Relaxed surfaces of IrCoBi2Se2 (P21)

Miller indices refer to the conventional cell with roughly a = 6.2 Å, b = 6.2 Å, c = 6.2 Å, beta = 90.0°. A slab's termination, or an adsorbate's site, needn't be the most stable one. Unless it was free, the lattice is the bulk crystal's, which may come from another functional.

A (001) slab with CO added as an adsorbate (Bi8CCo4Ir4OSe8), relaxed in r2SCAN with the first 16 atoms held:
26
Lattice="6.2401 0 0 0 6.2482 0 0 0 25.5345" pbc="T T F"
Bi 2.239 0.996 6.004
Se 0.843 3.955 6.169
Ir 6.187 6.145 6.871
Co 2.87 3.221 7.204
Se 3.825 5.459 7.531
Bi 5.329 2.334 7.56
Se 2.343 2.236 9.188
Bi 0.857 5.379 9.203
Co 3.192 0.068 9.837
Ir 0.027 2.966 10.033
Se 5.381 0.684 10.68
Bi 3.859 3.922 10.788
Bi 2.296 0.798 12.247
Se 0.774 3.808 12.354
Ir 6.128 6.09 13.001
Co 2.964 3.192 13.197
Se 3.817 5.345 13.828
Bi 5.331 2.282 13.9
Se 2.381 2.342 15.486
Bi 0.842 5.498 15.455
Co 3.311 0.094 15.827
Ir 0.03 3.066 16.394
Se 5.319 0.763 16.909
Bi 3.848 4.124 17.072
C 0.547 3.436 18.141
O 0.818 3.643 19.241

A (001) slab with CO added as an adsorbate (Bi8CCo4Ir4OSe8), relaxed in r2SCAN with the first 16 atoms held:
26
Lattice="6.2401 0 0 0 6.2482 0 0 0 25.5345" pbc="T T F"
Bi 2.239 0.996 6.004
Se 0.843 3.955 6.169
Ir 6.187 6.145 6.871
Co 2.87 3.221 7.204
Se 3.825 5.459 7.531
Bi 5.329 2.334 7.56
Se 2.343 2.236 9.188
Bi 0.857 5.379 9.203
Co 3.192 0.068 9.837
Ir 0.027 2.966 10.033
Se 5.381 0.684 10.68
Bi 3.859 3.922 10.788
Bi 2.296 0.798 12.247
Se 0.774 3.808 12.354
Ir 6.128 6.09 13.001
Co 2.964 3.192 13.197
Bi 5.293 2.253 13.817
Se 3.801 5.392 13.884
Se 2.336 2.309 15.424
Bi 0.759 5.383 15.478
Co 3.181 0.013 16.104
Ir 6.207 2.934 16.151
Se 5.372 0.756 16.932
Bi 3.875 3.859 17.16
C 2.562 0.262 17.691
O 2.174 0.453 18.757
